Relaxed structures from a DFT study of a free-standing (211) film of 5 cation layers cut from antipolar orthorhombic (Pbca) ZrO2; indexed on a 10.1 × 5.3 × 5.1 Å cell, with 8 H2O taken up on each face per 91 Å² cell

They can include metastable forms, forms that only their symmetry keeps from distorting, and reference structures, such as a clean host or a free molecule. Many lattices were held, and may come from another functional. Learned potentials proposed many of the starting structures, and made any amorphous part.

A film (32 H, 96 O and 40 Zr atoms), relaxed in r2SCAN+rVV10:
168
Lattice="7.3182 0 0 0.2508 12.4445 0 0 0 34.7" pbc="T T F"
H 0.152 6.345 7.012
O 7.382 6.123 7.941
H 1.329 10.551 8.379
H 0.263 6.983 8.488
H 0.986 4.917 8.725
H 5.984 5.45 8.662
H 4.772 11.201 8.812
O 1.002 11.332 8.838
H 7.333 11.258 8.882
H 6.816 2.245 9.03
H 7.238 8.858 8.963
O 5.291 4.893 9.088
H 1.62 1.085 9.239
H 5.728 3.956 9.185
H 1.458 3.469 9.331
O 1.619 4.451 9.319
O 0.511 8.187 9.327
O 5.53 10.859 9.298
H 3.403 6.29 9.482
O 6.34 2.714 9.723
H 3.598 3.661 9.679
H 5.204 9.205 9.68
O 1.65 1.852 9.824
H 1.792 9.012 9.857
O 5.163 8.355 10.186
O 3.309 6.321 10.439
O 2.478 9.539 10.362
O 3.786 3.545 10.618
O 6.99 0.066 10.772
O 3.471 12.207 10.77
O 7.063 5.912 10.866
Zr 1.535 11.311 11.248
Zr 5.127 5.166 11.329
O 7.106 10.046 11.274
Zr 5.46 11.513 11.346
Zr 6.963 8.021 11.386
Zr 3.068 1.729 11.479
Zr 1.616 5.22 11.502
Zr 7.081 1.95 11.556
Zr 3.565 8.257 11.641
O 1.325 3.284 11.896
O 5.039 1.146 11.956
O 1.645 7.433 12.042
O 5.262 7.052 12.302
O 4.322 10.025 12.343
O 1.455 0.74 12.37
O 5.964 3.755 12.407
O 3.352 5.126 12.723
O 1.68 10.521 13.123
O 0.636 5.524 13.447
O 6.221 11.698 13.417
O 3.387 2.276 13.534
O 7.075 8.406 13.497
O 7.011 1.884 13.787
O 3.452 8.079 13.766
Zr 5.052 1.021 14.214
Zr 1.511 7.274 14.247
O 3.555 12.264 14.18
Zr 6.932 3.983 14.329
Zr 3.411 10.237 14.338
Zr 1.635 1.188 14.457
Zr 3.52 4.179 14.539
Zr 5.426 7.41 14.475
Zr 7.308 10.372 14.505
O 5.269 5.386 14.628
O 1.535 3.288 14.959
O 5.388 9.561 15.028
O 5.186 2.937 15.221
O 1.754 9.2 15.281
O 2.532 5.934 15.401
O 0.848 12.126 15.354
O 7.154 7.13 15.659
O 5.213 0.239 16.104
O 2.501 1.422 16.378
O 4.443 7.641 16.387
O 7.175 4.415 16.484
O 3.545 10.595 16.452
O 7.213 10.22 16.694
O 3.502 4.062 16.767
O 7.111 1.95 17.082
Zr 1.519 3.196 17.181
Zr 5.285 9.425 17.199
Zr 3.389 6.158 17.339
Zr 7.198 12.36 17.302
Zr 5.438 3.333 17.36
Zr 1.882 9.575 17.399
Zr 3.544 0.069 17.5
Zr 7.307 6.296 17.518
O 1.716 7.541 17.618
O 5.324 5.428 17.931
O 1.866 11.715 18.005
O 1.651 5.076 18.215
O 5.534 11.341 18.247
O 4.384 1.851 18.312
O 6.325 8.069 18.321
O 3.615 9.253 18.596
O 1.673 2.363 19.04
O 6.295 3.558 19.298
O 0.912 9.809 19.345
O 7.074 0.292 19.418
O 3.64 6.554 19.478
O 7.291 6.203 19.74
O 3.691 12.374 19.671
O 3.558 4.105 20.072
Zr 3.401 2.079 20.225
Zr 5.306 5.311 20.16
Zr 7.191 8.301 20.242
Zr 1.77 11.564 20.194
Zr 1.895 5.508 20.37
Zr 5.668 11.698 20.361
Zr 7.317 2.22 20.453
Zr 3.776 8.469 20.485
O 5.523 9.671 20.519
O 5.377 1.413 20.932
O 1.816 7.607 20.912
O 1.753 1.085 21.202
O 5.439 7.214 21.165
O 0.874 3.968 21.253
O 2.857 10.238 21.282
O 7.397 11.415 21.576
O 5.476 4.365 21.976
O 2.863 5.736 22.291
O 7.371 8.752 22.329
O 3.565 2.44 22.397
O 4.755 11.913 22.355
O 7.183 2.06 22.657
O 3.787 8.348 22.743
O 0.184 6.209 22.805
Zr 5.264 1.237 23.057
Zr 1.747 7.543 23.142
Zr 7.212 4.273 23.199
Zr 5.758 7.765 23.221
Zr 1.865 1.472 23.313
Zr 3.701 4.324 23.37
Zr 3.616 10.428 23.354
O 1.971 11.892 23.425
Zr 0.222 10.625 23.452
O 1.764 3.579 23.833
O 1.836 9.427 23.927
O 5.605 9.732 23.929
O 5.039 5.948 24.081
O 5.518 3.171 24.26
O 6.599 12.398 24.336
O 3.664 1.139 24.512
H 7.034 0.481 24.841
O 7.171 7.641 24.88
H 3.623 0.29 25.02
H 5.226 5.832 25.02
O 2.483 6.779 24.975
H 5.424 3.201 25.218
O 0.996 1.306 25.372
O 7.206 5.042 25.38
H 7.365 6.025 25.369
O 3.545 11.08 25.402
H 3.095 5.536 25.513
H 7.199 8.408 25.465
O 3.533 4.6 25.61
H 1.586 0.634 25.737
H 2.002 7.245 25.667
H 1.742 10.68 25.818
O 0.755 10.605 25.861
H 4.301 10.736 25.89
H 2.84 4.043 26.036
H 0.52 4.577 25.976
H 1.243 2.511 26.212
H 0.426 11.384 26.321
O 1.441 3.37 26.759
H 1.35 3.148 27.688

A film (32 H, 96 O and 40 Zr atoms), relaxed in r2SCAN+rVV10:
168
Lattice="7.3182 0 0 0.2508 12.4445 0 0 0 33.3" pbc="T T F"
O 4.836 1.088 7.006
H 4.928 0.136 7.24
H 3.91 1.326 7.212
H 5.904 5.613 7.448
H 0.801 10.03 7.375
H 0.758 7.49 7.488
O 0.921 10.998 7.493
H 7.327 11.33 7.466
H 1.735 1.256 7.61
H 0.625 4.508 7.592
H 5.904 1.967 7.748
H 4.329 10.863 7.714
H 1.751 3.44 7.848
O 5.348 4.919 7.816
O 1.546 4.439 7.87
O 5.268 10.925 7.935
O 2.277 1.93 8.032
H 6.104 3.528 7.995
O 0.624 8.275 8.023
H 3.47 6.241 8.095
O 6.494 2.63 8.24
H 5.275 9.115 8.227
H 3.842 3.603 8.274
H 1.882 8.993 8.492
O 5.19 8.314 8.788
O 3.297 6.328 9.04
O 2.537 9.558 9.024
O 3.815 3.578 9.239
O 6.963 0.119 9.295
O 7.12 5.929 9.454
O 3.417 12.182 9.466
Zr 1.496 11.305 9.818
Zr 5.148 5.185 9.92
O 7.064 10.075 9.908
Zr 3.043 1.734 10.039
Zr 6.997 8.038 9.951
Zr 5.43 11.509 9.971
Zr 1.642 5.206 10.075
Zr 7.02 1.923 10.285
O 1.313 3.22 10.339
Zr 3.586 8.244 10.253
O 5.008 1.162 10.558
O 1.673 7.422 10.669
O 1.399 0.763 10.942
O 5.292 7.053 10.907
O 6.002 3.76 11.011
O 4.353 10.011 10.985
O 3.345 5.102 11.326
O 1.674 10.537 11.718
O 0.662 5.486 12.035
O 6.229 11.744 12.03
O 3.358 2.284 12.134
O 7.091 8.407 12.098
O 6.995 1.895 12.429
O 3.461 8.073 12.381
Zr 5.007 1.027 12.843
Zr 1.513 7.267 12.835
O 3.537 12.269 12.783
Zr 3.398 10.231 12.935
Zr 6.916 4.011 12.96
Zr 1.632 1.19 13.069
Zr 3.504 4.183 13.145
Zr 5.436 7.424 13.069
Zr 7.307 10.377 13.094
O 5.261 5.393 13.233
O 1.521 3.289 13.571
O 5.39 9.569 13.629
O 5.163 2.943 13.832
O 1.749 9.199 13.878
O 2.526 5.932 14.011
O 0.848 12.127 13.963
O 7.157 7.111 14.253
O 5.2 0.245 14.716
O 2.499 1.425 14.979
O 4.446 7.644 14.993
O 7.164 4.416 15.102
O 3.54 10.6 15.052
O 7.209 10.223 15.294
O 3.493 4.065 15.386
O 7.103 1.952 15.689
Zr 1.513 3.202 15.793
Zr 5.28 9.429 15.8
Zr 3.385 6.164 15.941
Zr 7.194 12.362 15.908
Zr 5.426 3.335 15.975
Zr 1.875 9.579 15.996
Zr 3.535 0.068 16.113
Zr 7.302 6.303 16.124
O 1.71 7.547 16.222
O 5.318 5.433 16.54
O 1.86 11.72 16.611
O 1.642 5.082 16.823
O 4.375 1.851 16.922
O 6.324 8.075 16.924
O 5.528 11.345 16.853
O 3.609 9.258 17.198
O 1.667 2.364 17.647
O 6.286 3.56 17.908
O 0.907 9.814 17.949
O 7.068 0.295 18.025
O 3.633 6.557 18.084
O 7.285 6.208 18.348
O 3.684 12.376 18.281
O 3.55 4.108 18.68
Zr 3.395 2.083 18.834
Zr 5.299 5.316 18.766
Zr 7.186 8.307 18.845
Zr 1.763 11.567 18.802
Zr 1.888 5.513 18.978
Zr 5.662 11.701 18.969
Zr 7.311 2.223 19.063
Zr 3.77 8.473 19.087
O 5.517 9.676 19.124
O 5.37 1.417 19.541
O 1.81 7.612 19.516
O 1.746 1.09 19.81
O 5.432 7.22 19.769
O 0.867 3.972 19.86
O 2.85 10.242 19.887
O 7.392 11.42 20.183
O 5.469 4.37 20.584
O 2.857 5.741 20.9
O 7.367 8.758 20.933
O 3.559 2.444 21.006
O 4.749 11.918 20.962
O 7.176 2.065 21.267
O 3.782 8.352 21.346
O 0.179 6.214 21.408
Zr 5.258 1.241 21.667
Zr 1.741 7.549 21.747
Zr 7.205 4.28 21.806
Zr 5.753 7.771 21.823
Zr 1.858 1.477 21.921
Zr 3.695 4.33 21.977
Zr 3.611 10.432 21.957
O 1.965 11.897 22.031
Zr 0.217 10.629 22.058
O 1.758 3.585 22.44
O 1.831 9.432 22.531
O 5.6 9.737 22.532
O 5.035 5.954 22.686
O 5.512 3.176 22.87
O 6.593 12.401 22.946
O 3.658 1.143 23.122
H 7.028 0.485 23.45
O 7.169 7.648 23.479
H 3.617 0.293 23.627
H 5.22 5.84 23.625
O 2.48 6.791 23.585
H 5.418 3.206 23.828
O 0.99 1.312 23.979
O 7.202 5.052 23.985
H 7.362 6.035 23.972
O 3.541 11.083 24.005
H 3.087 5.55 24.117
H 7.198 8.413 24.065
O 3.525 4.612 24.213
H 1.581 0.643 24.345
H 2.008 7.265 24.277
H 1.741 10.685 24.42
O 0.754 10.61 24.463
H 4.298 10.74 24.491
H 2.833 4.055 24.64
H 0.516 4.587 24.58
H 1.236 2.519 24.818
H 0.425 11.388 24.925
O 1.435 3.378 25.365
H 1.344 3.157 26.294

A film (32 H, 96 O and 40 Zr atoms), relaxed in r2SCAN+rVV10:
168
Lattice="7.3182 0 0 0.2508 12.4445 0 0 0 31.9" pbc="T T F"
O 4.843 1.086 7.002
H 4.936 0.135 7.236
H 3.918 1.324 7.209
H 5.91 5.611 7.445
H 0.808 10.03 7.368
H 0.766 7.486 7.485
O 0.928 10.997 7.488
H 7.333 11.329 7.461
H 1.743 1.253 7.605
H 0.63 4.503 7.587
H 5.91 1.965 7.742
H 4.335 10.863 7.708
H 1.757 3.437 7.844
O 5.353 4.917 7.812
O 1.55 4.436 7.866
O 5.274 10.925 7.93
O 2.284 1.928 8.027
H 6.11 3.526 7.991
O 0.63 8.272 8.018
H 3.474 6.239 8.09
O 6.5 2.627 8.235
H 5.28 9.114 8.222
H 3.848 3.598 8.269
H 1.886 8.991 8.488
O 5.194 8.313 8.783
O 3.301 6.326 9.035
O 2.542 9.557 9.018
O 3.82 3.574 9.234
O 6.968 0.117 9.289
O 7.124 5.927 9.45
O 3.422 12.179 9.461
Zr 1.501 11.303 9.813
Zr 5.152 5.182 9.915
Zr 7.001 8.036 9.947
O 7.069 10.072 9.903
Zr 3.049 1.731 10.035
Zr 5.434 11.506 9.966
Zr 1.646 5.204 10.07
Zr 3.59 8.243 10.248
Zr 7.024 1.921 10.28
O 1.317 3.218 10.336
O 5.013 1.158 10.553
O 1.678 7.42 10.665
O 1.404 0.76 10.937
O 5.296 7.051 10.901
O 6.007 3.757 11.005
O 4.357 10.009 10.98
O 3.35 5.099 11.32
O 1.678 10.535 11.714
O 0.666 5.484 12.031
O 6.234 11.741 12.025
O 3.364 2.278 12.131
O 7.096 8.404 12.092
O 7 1.891 12.424
O 3.465 8.071 12.377
Zr 5.013 1.022 12.844
Zr 1.518 7.265 12.83
O 3.541 12.265 12.78
Zr 3.402 10.228 12.933
Zr 6.921 4.007 12.954
Zr 1.637 1.184 13.063
Zr 3.509 4.177 13.138
Zr 5.441 7.42 13.06
Zr 7.313 10.375 13.089
O 5.266 5.39 13.225
O 1.526 3.284 13.562
O 5.394 9.568 13.621
O 5.169 2.939 13.826
O 1.753 9.197 13.875
O 2.533 5.93 14.003
O 0.851 12.123 13.96
O 7.161 7.11 14.249
O 5.202 0.24 14.715
O 2.497 1.418 14.977
O 4.453 7.644 14.984
O 3.543 10.596 15.049
O 7.171 4.41 15.095
O 7.213 10.219 15.29
O 3.496 4.06 15.376
O 7.104 1.945 15.686
Zr 1.515 3.193 15.785
Zr 5.286 9.429 15.786
Zr 3.394 6.161 15.93
Zr 7.197 12.359 15.91
Zr 5.426 3.328 15.971
Zr 1.877 9.576 15.994
Zr 3.536 0.064 16.115
Zr 7.305 6.298 16.116
O 1.716 7.545 16.216
O 5.324 5.43 16.524
O 1.86 11.716 16.613
O 1.65 5.08 16.806
O 4.367 1.848 16.918
O 6.323 8.072 16.924
O 5.529 11.34 16.853
O 3.619 9.251 17.188
O 1.659 2.382 17.652
O 6.287 3.561 17.898
O 0.903 9.811 17.942
O 7.068 0.294 18.028
O 3.652 6.551 18.075
O 7.294 6.206 18.339
O 3.677 12.367 18.281
O 3.554 4.1 18.676
Zr 3.379 2.07 18.841
Zr 5.311 5.312 18.762
Zr 7.185 8.304 18.837
Zr 1.759 11.559 18.813
Zr 1.899 5.482 18.946
Zr 5.669 11.705 18.97
Zr 7.301 2.228 19.071
Zr 3.808 8.466 19.059
O 5.531 9.669 19.122
O 5.355 1.42 19.525
O 1.821 7.599 19.477
O 1.723 1.087 19.809
O 5.457 7.212 19.771
O 0.835 4.008 19.871
O 2.838 10.193 19.877
O 7.393 11.399 20.188
O 5.47 4.392 20.58
O 2.813 5.734 20.895
O 4.713 11.926 20.921
O 3.523 2.44 20.999
O 7.417 8.731 20.964
O 7.141 2.072 21.237
O 3.807 8.333 21.348
O 0.184 6.274 21.566
Zr 1.796 7.569 21.621
Zr 5.229 1.248 21.653
Zr 7.172 4.289 21.832
Zr 5.771 7.762 21.866
Zr 3.636 10.431 21.935
Zr 1.817 1.457 21.954
Zr 3.667 4.309 21.985
O 2.001 11.865 21.998
Zr 0.253 10.631 22.089
O 5.649 9.757 22.44
O 1.694 3.566 22.451
O 1.852 9.374 22.612
O 5.001 5.916 22.666
O 5.517 3.166 22.865
O 6.53 12.379 22.882
O 3.625 1.179 23.118
H 6.934 0.501 23.413
H 4.973 5.893 23.631
H 3.539 0.378 23.679
O 2.321 6.864 23.666
H 5.343 3.252 23.811
O 0.871 1.222 23.882
H 2.711 5.966 23.911
O 6.537 7.563 23.873
O 7.269 5.057 24.036
O 3.797 11.013 23.972
O 3.467 4.575 24.089
H 7.063 6.056 24.057
H 2.911 7.527 24.158
H 4.736 11.076 24.194
H 0.871 4.99 24.314
H 7.079 8.237 24.296
H 0.734 2.008 24.415
H 1.741 10.612 24.441
O 0.828 10.942 24.414
H 2.91 3.881 24.456
H 0.945 11.909 24.533
H 4.905 8.168 24.691
H 3.886 9.357 24.666
O 3.98 8.405 24.898
